Relaxed structures from a DFT study of an adlayer of CH3CH(CH2)CH3 on Al/Ir-terminated IrAl(110)

They can include metastable forms and reference structures, such as a clean host or a free molecule. Learned potentials proposed many of the starting structures, and made any amorphous part.

A slab (32 Al, 28 C, 63 H and 32 Ir atoms), relaxed in rev-vdW-DF2 with the first 32 atoms held:
155
Lattice="10.4141 0 0 -3.4714 9.8185 0 0 0 27.5" pbc="T T F"
Ir 0.868 1.227 6
Al 3.471 1.227 6
Ir 6.075 1.227 6
Al 8.678 1.227 6
Al 0 3.682 6
Ir 2.603 3.682 6
Al 5.207 3.682 6
Ir 7.81 3.682 6
Ir -0.868 6.136 6
Al 1.736 6.136 6
Ir 4.339 6.136 6
Al 6.943 6.136 6
Al -1.736 8.591 6
Ir 0.868 8.591 6
Al 3.471 8.591 6
Ir 6.075 8.591 6
Al 0 0 8.126
Ir 2.603 0 8.126
Al 5.207 0 8.126
Ir 7.81 0 8.126
Ir -0.868 2.455 8.126
Al 1.736 2.455 8.126
Ir 4.339 2.455 8.126
Al 6.943 2.455 8.126
Al -1.736 4.909 8.126
Ir 0.868 4.909 8.126
Al 3.471 4.909 8.126
Ir 6.075 4.909 8.126
Ir -2.603 7.364 8.126
Al 0 7.364 8.126
Ir 2.603 7.364 8.126
Al 5.207 7.364 8.126
Ir 0.841 1.236 10.19
Al 3.485 1.202 10.248
Ir 6.064 1.232 10.198
Ir 2.611 3.692 10.183
Ir 7.787 3.707 10.198
Ir -0.856 6.121 10.221
Ir 4.37 6.13 10.204
Ir 0.857 8.59 10.197
Ir 6.099 8.559 10.203
Al 8.652 1.204 10.263
Al -0.008 3.683 10.293
Al 5.224 3.705 10.298
Al 1.752 6.16 10.28
Al -1.741 8.567 10.327
Al 3.471 8.589 10.3
Al 6.92 6.146 10.396
Al 1.734 2.462 12.229
Ir 2.713 0.039 12.303
Ir 4.413 2.382 12.271
Ir 9.498 2.388 12.325
Al 3.5 4.957 12.338
Ir 2.647 7.395 12.318
Al 6.935 9.746 12.323
Ir 4.325 9.778 12.303
Al 6.96 2.423 12.416
Ir 0.918 4.902 12.38
Al 8.684 4.885 12.351
Al 0.024 7.405 12.362
Ir 6.057 4.832 12.507
Ir 7.759 7.328 12.463
Al 1.717 9.815 13.284
Al 5.355 7.394 13.472
H 1.277 2.09 13.938
C 1.878 1.135 14.023
H 4.569 2.288 14.074
H 8.354 0.266 14.326
C -1.774 6.487 14.335
H -0.676 6.516 14.286
H 2.307 7.244 14.343
H 1.054 0.517 14.366
C 8.801 2.725 14.397
H 3.064 3.456 14.401
H 8.4 5.405 14.427
C 0.923 4.684 14.542
H 7.706 2.661 14.556
H 9.044 3.762 14.634
C 3.669 2.612 14.74
H 1.048 3.619 14.768
C 5.821 4.779 14.806
H 4.743 4.95 14.829
H -0.098 4.903 14.872
H -2.758 8.921 14.95
H 6.281 5.742 15.023
H -1.008 8.776 14.99
H 6.401 1.099 15.102
H 0.108 1.754 15.142
C 2.826 1.447 15.156
H 0.718 7.336 15.152
C 5.722 0.254 15.313
C 8.868 0.422 15.315
H 3.473 0.582 15.297
H 2.874 5.187 15.314
C 1.738 6.962 15.279
C 9.472 1.794 15.406
H 4.093 6.599 15.409
H 2.928 9.22 15.387
H 6.11 9.427 15.418
C 1.82 5.47 15.494
C 4.772 7.454 15.511
H 4.112 8.318 15.463
H 4.278 2.977 15.553
C -1.927 8.565 15.552
C -2.112 7.097 15.696
H 6.191 2.821 15.777
H 7.25 6.906 15.912
H 8.101 0.291 16.076
C 6.107 3.881 16.058
H 2.21 7.518 16.088
H 8.261 4.191 16.23
H 1.514 2.685 16.382
C 2.158 1.81 16.488
H -1.894 9.082 16.512
C 5.177 0.532 16.749
H 4.578 1.442 16.692
H 0.063 8.921 16.718
H 4.019 4.273 16.777
C 7.352 4.284 16.816
H -0.265 7.082 16.845
H 1.546 0.996 16.885
C 9.485 2.169 16.9
C -1.257 6.635 16.883
H 0.524 4.6 17.042
C 1.491 5.104 16.971
H -1.123 5.56 16.958
H 5.9 6.431 17.039
C 5.262 7.32 16.996
H -0.506 3.159 17.095
H 7.248 5.318 17.144
C 5.009 4.012 17.158
H 6.896 8.821 17.171
H 2.906 2.055 17.254
H 8.496 2.127 17.348
H -0.315 1.435 17.438
H 2.232 4.423 17.406
C 0.824 9.292 17.398
H 6.834 1.751 17.475
H 1.436 5.986 17.621
H 3.497 6.161 17.589
H 4.925 3.083 17.738
H 7.462 3.693 17.735
C 6.039 8.432 17.717
C 6.275 0.86 17.764
H -1.727 6.981 17.82
H 1.409 8.432 17.755
H 6.984 0.033 17.89
H 5.284 4.792 17.876
C 4.072 7.023 17.921
H 3.394 7.885 17.979
H 5.395 9.285 17.969
H 0.312 9.714 18.28
H 6.414 8.027 18.672
H 5.827 1.055 18.754
H 4.422 6.819 18.948

A slab (32 Al, 32 C, 72 H and 32 Ir atoms), relaxed in rev-vdW-DF2 with the first 32 atoms held:
168
Lattice="10.4141 0 0 -3.4714 9.8185 0 0 0 27.5" pbc="T T F"
Ir 0.868 1.227 6
Al 3.471 1.227 6
Ir 6.075 1.227 6
Al 8.678 1.227 6
Al 0 3.682 6
Ir 2.603 3.682 6
Al 5.207 3.682 6
Ir 7.81 3.682 6
Ir -0.868 6.136 6
Al 1.736 6.136 6
Ir 4.339 6.136 6
Al 6.943 6.136 6
Al -1.736 8.591 6
Ir 0.868 8.591 6
Al 3.471 8.591 6
Ir 6.075 8.591 6
Al 0 0 8.126
Ir 2.603 0 8.126
Al 5.207 0 8.126
Ir 7.81 0 8.126
Ir -0.868 2.455 8.126
Al 1.736 2.455 8.126
Ir 4.339 2.455 8.126
Al 6.943 2.455 8.126
Al -1.736 4.909 8.126
Ir 0.868 4.909 8.126
Al 3.471 4.909 8.126
Ir 6.075 4.909 8.126
Ir -2.603 7.364 8.126
Al 0 7.364 8.126
Ir 2.603 7.364 8.126
Al 5.207 7.364 8.126
Ir 0.89 1.215 10.207
Ir 6.061 1.232 10.2
Ir 2.602 3.683 10.188
Ir 7.821 3.675 10.221
Ir -0.882 6.141 10.2
Ir 4.361 6.125 10.207
Ir 0.878 8.585 10.221
Ir 6.073 8.592 10.188
Al 3.466 1.221 10.325
Al 8.703 1.239 10.287
Al 0.005 3.668 10.308
Al 5.207 3.68 10.336
Al 1.76 6.149 10.287
Al 6.937 6.13 10.324
Al -1.736 8.589 10.336
Al 3.477 8.577 10.308
Ir 7.86 0.025 12.332
Al 6.942 2.431 12.341
Ir 0.917 4.934 12.332
Al 0 7.34 12.341
Al 5.237 0.011 12.367
Ir -0.828 2.436 12.416
Al 1.744 2.439 12.416
Ir 4.31 2.45 12.415
Al -1.706 4.92 12.367
Al 3.491 4.89 12.382
Ir 2.643 7.346 12.416
Al 5.215 7.348 12.416
Ir 7.781 7.359 12.415
Al -3.452 9.8 12.382
Ir 2.614 0.002 12.462
Ir 6.086 4.912 12.463
H 7.045 2.267 14.268
H 0.102 7.176 14.267
H 8.789 3.773 14.401
H 0.147 3.978 14.376
H 1.851 8.692 14.403
H 3.621 8.886 14.376
C 4.053 3.178 14.54
H 3.771 4.238 14.507
C 0.97 4.647 14.487
C 7.525 8.087 14.54
H -3.173 9.146 14.505
C 4.443 9.557 14.486
H 5.699 1.173 14.633
H 1.007 1.675 14.556
C -0.082 1.836 14.589
H 5.124 3.248 14.599
H 6.896 3.952 14.644
H -1.244 6.083 14.633
H 4.477 6.584 14.556
C 3.388 6.746 14.589
H -1.818 8.158 14.598
H -0.047 8.862 14.644
H 9.902 0.839 14.678
H 1.844 4.038 14.717
H 2.958 5.749 14.678
H 5.317 8.949 14.717
H 3.811 0.729 14.852
C 6.496 4.902 14.942
H 7.282 5.638 14.851
C -0.447 9.812 14.943
C 6.566 1.679 15.064
C -0.378 6.589 15.064
C 8.846 3.619 15.489
C 1.903 8.53 15.49
C 7.611 0.761 15.591
H 2.61 1.999 15.597
C 0.667 5.67 15.591
H 6.082 6.909 15.596
H 8.503 1.355 15.713
H 1.56 6.263 15.714
H 6.229 2.392 15.8
H 7.935 3.142 15.791
H -0.715 7.301 15.8
H 0.992 8.05 15.785
C -0.421 2.734 15.852
C 3.436 2.651 15.872
C 3.05 7.644 15.852
C 6.908 7.559 15.871
H 0.474 3.328 15.974
H -1.551 4.579 15.977
H 3.946 8.237 15.974
H 1.917 9.486 15.985
H 5.155 3.917 16.2
H -1.789 8.827 16.2
H 2.807 4.721 16.295
H 6.284 9.632 16.294
H 0.899 1.246 16.404
C 5.894 4.685 16.381
H 4.366 6.15 16.401
C -1.049 9.594 16.381
H 4.781 0.998 16.5
H 8.252 5.906 16.499
C 2.834 3.741 16.76
C 6.306 8.651 16.759
C 4.345 1.913 16.867
C 7.816 6.822 16.866
H 1.824 3.453 17.036
H 5.295 8.365 17.032
C 7.261 0.433 17.095
C 1.599 0.816 17.097
C 0.316 5.342 17.095
C 5.069 5.725 17.094
H 5.144 2.549 17.238
H -1.799 7.457 17.238
C -0.692 2.269 17.335
H -0.505 4.661 17.291
C 2.779 7.179 17.335
H 2.969 9.569 17.292
H 7.062 3.042 17.368
H 0.123 7.952 17.365
H 9.551 1.212 17.502
C 6.761 4.073 17.533
H 2.606 6.122 17.502
C -0.182 8.98 17.533
H 6.973 1.376 17.569
H 2.139 1.611 17.6
H 0.03 6.285 17.569
H 5.607 6.524 17.593
H 8.107 0.074 17.675
H 8.851 2.796 17.731
H 3.382 3.842 17.705
H 1.162 4.982 17.675
H 1.91 7.708 17.732
H 6.852 8.749 17.705
H 3.777 1.673 17.768
H 7.66 4.631 17.796
H 7.248 6.582 17.767
H 0.714 9.542 17.8
H 1.035 0.323 17.893
H 4.508 5.232 17.893
H 0.153 2.557 17.974
H 3.625 7.464 17.973
H 6.126 4.062 18.434
H -0.82 8.964 18.432

A slab (32 Al, 32 C, 72 H and 32 Ir atoms), relaxed in rev-vdW-DF2 with the first 32 atoms held:
168
Lattice="10.4141 0 0 -3.4714 9.8185 0 0 0 27.5" pbc="T T F"
Ir 0.868 1.227 6
Al 3.471 1.227 6
Ir 6.075 1.227 6
Al 8.678 1.227 6
Al 0 3.682 6
Ir 2.603 3.682 6
Al 5.207 3.682 6
Ir 7.81 3.682 6
Ir -0.868 6.136 6
Al 1.736 6.136 6
Ir 4.339 6.136 6
Al 6.943 6.136 6
Al -1.736 8.591 6
Ir 0.868 8.591 6
Al 3.471 8.591 6
Ir 6.075 8.591 6
Al 0 0 8.126
Ir 2.603 0 8.126
Al 5.207 0 8.126
Ir 7.81 0 8.126
Ir -0.868 2.455 8.126
Al 1.736 2.455 8.126
Ir 4.339 2.455 8.126
Al 6.943 2.455 8.126
Al -1.736 4.909 8.126
Ir 0.868 4.909 8.126
Al 3.471 4.909 8.126
Ir 6.075 4.909 8.126
Ir -2.603 7.364 8.126
Al 0 7.364 8.126
Ir 2.603 7.364 8.126
Al 5.207 7.364 8.126
Ir 0.864 1.21 10.23
Ir 6.044 1.25 10.216
Ir 2.597 3.674 10.195
Ir 7.781 3.687 10.216
Ir -0.869 6.131 10.209
Al 1.753 6.156 10.246
Ir 4.343 6.16 10.187
Ir 0.858 8.607 10.196
Ir 6.116 8.572 10.233
Al 3.453 1.208 10.296
Al 8.676 1.233 10.296
Al -0.022 3.65 10.281
Al 5.2 3.692 10.297
Al 6.944 6.136 10.341
Al 3.48 8.609 10.27
Al -1.736 8.577 10.354
Ir 0.88 4.912 12.241
Ir 7.804 0.009 12.28
Ir 4.278 2.431 12.32
Al 3.516 4.949 12.311
Al 0.048 7.383 12.339
Al 1.712 2.405 12.41
Ir 9.55 2.438 12.438
Ir 6.079 4.877 12.417
Al 8.661 4.88 12.387
Ir 2.668 7.35 12.351
Al 5.228 7.363 12.441
Al 1.754 9.809 12.423
Al 6.921 2.453 12.456
Ir -2.588 7.329 12.462
Al -3.46 9.794 12.469
Ir -0.803 9.78 12.477
H 0.672 4.691 14.041
C 3.36 2.934 14.285
H -1.012 5.646 14.286
C -1.549 6.604 14.442
H 4.03 3.754 14.497
C 5.695 5.661 14.5
H 5.093 6.589 14.477
H -0.727 7.336 14.53
C 2.102 7.699 14.454
C 9.032 2.857 14.6
H 8.163 3.529 14.642
H 2.343 5.366 14.56
H 6.709 6.008 14.605
H 1.196 7.102 14.633
H 1.774 8.734 14.568
C 2.512 0.004 14.729
H 0.065 0.531 14.702
H 3.781 2.042 14.732
H 1.239 2.559 14.795
C 1.549 4.658 14.793
H 4.683 8.681 14.836
H -1.763 9.093 14.803
H 2.056 0.973 14.903
H 8.027 1.019 14.947
C 2.055 3.261 15.049
H -0.544 3.437 15.014
H 5.282 0.748 15.125
H 5.859 2.919 15.055
H 3.608 6.498 15.415
C 8.77 1.625 15.488
C 3.076 7.429 15.616
C 10.026 0.814 15.663
H 4.167 4.75 15.7
H 1 5.064 15.653
H 6.585 7.721 15.694
C 5.248 4.905 15.767
H 0.331 8.509 15.83
C 4.082 8.548 15.753
C 5.944 3.58 15.928
H 7.715 5.525 15.916
C -2.103 6.443 15.889
C -0.002 9.547 15.921
H 3.565 9.491 15.935
C 4.709 0.605 16.057
H 7.006 3.771 16.098
H 0.359 1.391 16.225
H 6.357 9.72 16.225
C 7.46 7.608 16.339
H -2.386 8.528 16.282
H 4.434 1.593 16.43
C 2.29 3.146 16.571
H 4.765 8.386 16.597
H -0.488 5.227 16.713
H 5.388 0.18 16.81
H 5.566 3.066 16.823
H -0.208 6.978 16.849
C 8.239 1.807 16.948
H 2.586 2.141 16.873
H 3.063 3.848 16.914
C -0.971 6.196 16.889
H 7.151 1.924 16.965
H 1.787 6.305 17.01
C 2.391 7.221 16.981
H 1.365 3.398 17.111
C 5.394 5.594 17.149
H 5.105 6.644 17.16
H 1.758 0.296 17.259
H 1.744 8.062 17.259
C -0.721 9.65 17.314
H 8.419 0.84 17.447
H -0.512 3.121 17.429
H 7.132 7.503 17.383
H 6.415 5.51 17.544
H 8.32 3.845 17.673
C 8.883 2.906 17.793
H 3.149 7.129 17.772
H -0.856 8.671 17.787
H 4.739 5.059 17.858
H -1.372 6.168 17.916
H 3.349 0.436 18.012
H 9.883 0.594 18.983
H 5.267 0.977 19.302
H 0.632 1.904 19.294
C 8.976 2.574 19.291
H 1.067 8.241 19.426
H 3.592 8.992 19.367
C -0.366 1.515 19.563
H 7.996 2.168 19.607
H -0.208 4.302 19.796
H 8.458 4.586 19.973
C -1.159 3.838 20.109
C 5.225 0.961 20.405
C 1.106 8.339 20.522
C 3.541 9.006 20.47
H -0.339 1.238 20.628
H 4.204 1.242 20.707
H 5.913 1.736 20.775
H 3.822 8.004 20.831
H 4.296 9.721 20.828
H 1.359 7.351 20.936
H 0.096 8.606 20.869
C 2.135 9.394 20.936
H -1.082 3.613 21.184
H 2.144 9.445 22.041

A slab (32 Al, 32 C, 72 H and 32 Ir atoms), relaxed in rev-vdW-DF2 with the first 32 atoms held:
168
Lattice="10.4141 0 0 -3.4714 9.8185 0 0 0 27.5" pbc="T T F"
Ir 0.868 1.227 6
Al 3.471 1.227 6
Ir 6.075 1.227 6
Al 8.678 1.227 6
Al 0 3.682 6
Ir 2.603 3.682 6
Al 5.207 3.682 6
Ir 7.81 3.682 6
Ir -0.868 6.136 6
Al 1.736 6.136 6
Ir 4.339 6.136 6
Al 6.943 6.136 6
Al -1.736 8.591 6
Ir 0.868 8.591 6
Al 3.471 8.591 6
Ir 6.075 8.591 6
Al 0 0 8.126
Ir 2.603 0 8.126
Al 5.207 0 8.126
Ir 7.81 0 8.126
Ir -0.868 2.455 8.126
Al 1.736 2.455 8.126
Ir 4.339 2.455 8.126
Al 6.943 2.455 8.126
Al -1.736 4.909 8.126
Ir 0.868 4.909 8.126
Al 3.471 4.909 8.126
Ir 6.075 4.909 8.126
Ir -2.603 7.364 8.126
Al 0 7.364 8.126
Ir 2.603 7.364 8.126
Al 5.207 7.364 8.126
Ir 0.846 1.233 10.187
Ir 6.057 1.241 10.2
Al 8.663 1.238 10.248
Ir 2.622 3.685 10.203
Ir 7.796 3.704 10.207
Ir -0.862 6.134 10.223
Ir 4.344 6.134 10.228
Ir 0.887 8.572 10.206
Ir 6.085 8.575 10.209
Al 3.471 1.233 10.256
Al -0.01 3.695 10.299
Al 5.195 3.687 10.337
Al 1.742 6.145 10.338
Al -1.747 8.568 10.277
Al 3.458 8.578 10.29
Al 6.939 6.14 10.368
Ir 2.557 0.028 12.228
Ir 7.759 0.041 12.254
Ir 9.434 2.447 12.331
Al 1.687 2.496 12.317
Al 5.147 0.016 12.422
Al 10.36 0.033 12.405
Ir 4.237 2.415 12.395
Al 6.881 2.535 12.373
Ir 0.821 4.939 12.375
Al 3.44 4.927 12.431
Al 8.65 4.932 12.422
Al 0.007 7.371 12.428
Al 5.194 7.405 12.412
Ir 5.992 4.933 12.495
Ir -2.611 7.461 12.459
Ir 2.586 7.457 12.489
H 7.357 0.801 14.197
C -0.425 1.712 14.315
C 1.672 4.343 14.297
H 0.004 0.685 14.4
H 2.157 0.846 14.361
H 2.764 4.561 14.407
C 4.711 1.757 14.469
H 1.694 3.252 14.465
C -1.703 7.497 14.545
H -1.23 8.482 14.526
H 5.043 0.698 14.558
H -0.886 6.759 14.588
C 3.198 7.322 14.634
H 0.403 2.333 14.662
H 5.598 2.339 14.749
C 6.356 5.081 14.68
H 6.258 6.164 14.706
H 4.287 7.507 14.68
H -1.002 4.632 14.848
H 7.431 4.883 14.768
H 3.098 6.277 14.945
H 6.093 8.154 15.051
C 7.853 0.742 15.206
H 0.487 8.033 15.238
H 8.428 2.78 15.257
H 1.112 6.081 15.278
H 2.655 9.264 15.254
H 4.807 9.564 15.313
C 2.517 0.915 15.413
C 8.898 1.796 15.374
H 3.226 2.924 15.486
C 1.036 5.018 15.508
C 3.637 1.913 15.561
H 4.791 3.946 15.704
C 2.599 8.271 15.7
H -0.602 9.743 15.696
C -0.419 4.698 15.777
H -3.265 9.372 15.794
C -2.469 7.403 15.885
C 6.776 8.347 15.89
H 7.056 0.858 15.95
C 5.683 4.525 15.964
H 7.591 6.378 16
H 1.663 1.163 16.058
C 1.156 8.097 16.099
H -0.507 3.753 16.306
H 6.818 2.683 16.379
H -0.867 5.46 16.421
H 4.642 6.399 16.389
H 2.877 4.974 16.709
H 1.019 7.214 16.731
H 0.853 8.953 16.715
C 9.413 1.663 16.832
C 6.646 3.675 16.799
C 1.814 4.721 16.798
H 6.224 8.285 16.836
H 7.614 4.193 16.885
C 5.235 5.646 16.906
C 4.174 1.757 17.009
H 0.011 2.064 16.985
C 3.349 8.309 17.048
H 4.429 8.433 16.964
H 5.052 1.097 17.059
H 1.736 3.653 17.065
H 9.435 0.616 17.156
C -1.698 7.703 17.191
H -1.391 8.755 17.272
H 4.455 2.718 17.449
H 6.101 6.143 17.368
H -0.817 7.076 17.353
H 8.739 2.195 17.521
H 1.401 5.296 17.646
H 3.154 7.394 17.627
H 2.966 9.153 17.646
H 3.394 1.325 17.656
H 4.634 5.235 17.734
H 6.267 3.535 17.823
H -2.388 7.508 18.032
H 1.186 7.447 19.092
H 0.056 4.032 19.301
H 0.038 0.548 19.516
H 2.695 3.735 19.509
H 1.881 0.329 19.657
C 1.018 0.996 19.699
H 0.676 9.791 19.664
H 9.437 2.697 19.882
H 2.418 9.51 19.884
C 1.153 2.299 19.973
C -0.028 3.226 20.05
H 3.31 2.198 20.174
C 2.492 2.928 20.234
C 1.182 7.725 20.162
H -0.999 7.884 20.235
C 1.419 9.234 20.255
H 3.286 7.184 20.406
H -0.377 6.269 20.643
C -0.183 7.348 20.743
H 2.151 5.867 20.785
C 2.307 6.953 20.854
H -0.075 3.718 21.036
H 2.516 3.394 21.233
H 1.342 9.574 21.301
H -0.232 7.601 21.815
H 2.356 7.216 21.924

A slab (32 Al, 32 C, 72 H and 32 Ir atoms), relaxed in rev-vdW-DF2 with the first 32 atoms held:
168
Lattice="10.4141 0 0 -3.4714 9.8185 0 0 0 27.5" pbc="T T F"
Ir 0.868 1.227 6
Al 3.471 1.227 6
Ir 6.075 1.227 6
Al 8.678 1.227 6
Al 0 3.682 6
Ir 2.603 3.682 6
Al 5.207 3.682 6
Ir 7.81 3.682 6
Ir -0.868 6.136 6
Al 1.736 6.136 6
Ir 4.339 6.136 6
Al 6.943 6.136 6
Al -1.736 8.591 6
Ir 0.868 8.591 6
Al 3.471 8.591 6
Ir 6.075 8.591 6
Al 0 0 8.126
Ir 2.603 0 8.126
Al 5.207 0 8.126
Ir 7.81 0 8.126
Ir -0.868 2.455 8.126
Al 1.736 2.455 8.126
Ir 4.339 2.455 8.126
Al 6.943 2.455 8.126
Al -1.736 4.909 8.126
Ir 0.868 4.909 8.126
Al 3.471 4.909 8.126
Ir 6.075 4.909 8.126
Ir -2.603 7.364 8.126
Al 0 7.364 8.126
Ir 2.603 7.364 8.126
Al 5.207 7.364 8.126
Ir 0.898 1.214 10.202
Ir 6.053 1.234 10.199
Ir 2.589 3.686 10.193
Ir 7.823 3.672 10.222
Ir -0.889 6.143 10.199
Ir 4.369 6.123 10.202
Ir 0.88 8.581 10.222
Ir 6.06 8.595 10.193
Al 3.464 1.215 10.329
Al 8.695 1.236 10.29
Al 0.006 3.675 10.303
Al 5.202 3.671 10.338
Al 1.753 6.145 10.29
Al 6.935 6.124 10.329
Al -1.74 8.58 10.338
Al 3.477 8.584 10.303
Al 6.943 2.434 12.334
Al 3.501 4.896 12.337
Al 0 7.344 12.334
Al -3.442 9.806 12.337
Al 5.239 -0.001 12.369
Ir 7.84 0.049 12.358
Ir -0.795 2.447 12.389
Al 1.743 2.446 12.427
Ir 4.293 2.423 12.419
Al -1.704 4.909 12.369
Ir 0.898 4.959 12.358
Ir 7.764 7.332 12.419
Ir 2.676 7.356 12.389
Al 5.214 7.355 12.427
Ir 6.08 4.882 12.468
Ir -0.863 9.791 12.468
H 6.72 2.422 14.229
H -0.223 7.332 14.229
H 1.322 2.183 14.44
H 3.086 4.013 14.362
H 4.793 7.093 14.44
H 6.557 8.922 14.363
C 8.115 0.159 14.521
C 0.23 1.978 14.482
C 3.816 3.213 14.523
H -0.921 4.398 14.508
C 1.173 5.068 14.521
C 3.701 6.887 14.482
C 7.288 8.123 14.523
H 2.55 9.307 14.508
H 9.126 0.524 14.555
H 0.277 0.895 14.65
H 5.476 1.244 14.602
H 8.376 3.074 14.594
H 4.767 3.725 14.56
H 2.183 5.433 14.555
H 3.748 5.804 14.65
H -1.467 6.153 14.602
H 1.433 7.983 14.594
H -2.176 8.635 14.56
H 7.049 4.031 14.699
H 0.106 8.94 14.699
H 3.67 0.844 14.821
H 1.225 4.018 14.755
H 7.142 5.753 14.821
H 4.696 8.927 14.755
C 3.001 0.001 14.894
C 6.472 4.91 14.894
C 6.304 1.804 15.034
C -0.639 6.713 15.034
C 9.048 3.684 15.199
C 2.105 8.593 15.199
C 7.407 1.011 15.621
C 0.464 5.92 15.621
H 2.511 2.01 15.689
H 5.909 2.528 15.717
C -0.29 2.797 15.732
H 5.982 6.919 15.689
H -1.034 7.437 15.717
C 3.182 7.707 15.732
H 8.158 1.761 15.844
H 1.215 6.67 15.844
C 3.342 2.67 15.918
C 6.813 7.579 15.918
H 0.547 3.435 15.985
H 8.498 4.217 15.959
H 4.018 8.344 15.985
H 1.555 9.127 15.959
H 5.139 3.872 16.158
H -1.804 8.781 16.158
C 5.879 4.641 16.333
H 2.536 4.68 16.29
C -1.064 9.551 16.333
H 6.007 9.589 16.29
H 0.731 0.994 16.485
H 4.685 1.011 16.513
H 4.203 5.903 16.485
H 8.157 5.92 16.513
C 2.75 3.758 16.819
C 6.221 8.668 16.819
C 4.253 1.922 16.9
C 7.724 6.832 16.9
H 7.252 3.062 17.015
H 0.31 7.971 17.015
C 7.064 0.523 17.06
C 1.567 0.718 17.101
C 0.121 5.433 17.06
C 5.039 5.627 17.101
C -0.677 2.298 17.174
H -0.714 4.746 17.16
C 2.795 7.207 17.174
H 2.758 9.656 17.16
H 9.429 1.264 17.297
H 5.051 2.546 17.292
H 1.824 3.393 17.268
H 2.486 6.173 17.297
H -1.892 7.455 17.292
H 5.295 8.302 17.268
C 6.808 3.98 17.381
C -0.134 8.89 17.381
H 2.041 1.613 17.478
H 5.512 6.522 17.477
H 7.911 0.076 17.577
H 8.921 2.912 17.554
H 0.968 4.986 17.577
H 1.978 7.821 17.554
H 6.796 1.407 17.651
H 3.404 3.988 17.661
H -0.147 6.316 17.651
H 6.875 8.897 17.661
H 3.675 1.67 17.795
H 7.606 4.617 17.769
H 7.146 6.579 17.795
H 0.664 9.526 17.769
H 0.156 2.463 17.869
H 3.627 7.373 17.869
H 1.174 0.225 17.999
H 4.645 5.134 17.999
H 6.192 3.718 18.258
H -0.75 8.627 18.258

A slab (32 Al and 32 Ir atoms), relaxed in rev-vdW-DF2 with the first 32 atoms held:
64
Lattice="10.4141 0 0 -3.4714 9.8185 0 0 0 27.5" pbc="T T F"
Ir 0.868 1.227 6
Al 3.471 1.227 6
Ir 6.075 1.227 6
Al 8.678 1.227 6
Al 0 3.682 6
Ir 2.603 3.682 6
Al 5.207 3.682 6
Ir 7.81 3.682 6
Ir -0.868 6.136 6
Al 1.736 6.136 6
Ir 4.339 6.136 6
Al 6.943 6.136 6
Al -1.736 8.591 6
Ir 0.868 8.591 6
Al 3.471 8.591 6
Ir 6.075 8.591 6
Al 0 0 8.126
Ir 2.603 0 8.126
Al 5.207 0 8.126
Ir 7.81 0 8.126
Ir -0.868 2.455 8.126
Al 1.736 2.455 8.126
Ir 4.339 2.455 8.126
Al 6.943 2.455 8.126
Al -1.736 4.909 8.126
Ir 0.868 4.909 8.126
Al 3.471 4.909 8.126
Ir 6.075 4.909 8.126
Ir -2.603 7.364 8.126
Al 0 7.364 8.126
Ir 2.603 7.364 8.126
Al 5.207 7.364 8.126
Ir 0.868 1.227 10.197
Ir 6.075 1.228 10.197
Ir 2.603 3.682 10.197
Ir 7.81 3.682 10.197
Ir -0.868 6.136 10.197
Ir 4.339 6.137 10.197
Ir 0.868 8.591 10.197
Ir 6.075 8.591 10.197
Al 3.472 1.227 10.276
Al 8.678 1.227 10.276
Al 0 3.682 10.277
Al 5.207 3.682 10.277
Al 1.735 6.136 10.277
Al 6.942 6.137 10.276
Al -1.735 8.591 10.277
Al 3.471 8.591 10.277
Ir 2.605 0 12.278
Ir 7.811 0.001 12.278
Ir 4.338 2.454 12.278
Ir 9.545 2.454 12.278
Ir 0.868 4.91 12.279
Ir 6.074 4.911 12.278
Ir -2.604 7.363 12.278
Ir 2.603 7.363 12.279
Al 0.001 0 12.523
Al 5.208 0 12.525
Al 1.735 2.455 12.523
Al 6.942 2.456 12.523
Al -1.736 4.909 12.523
Al 3.471 4.909 12.525
Al -0.001 7.364 12.525
Al 5.206 7.365 12.525
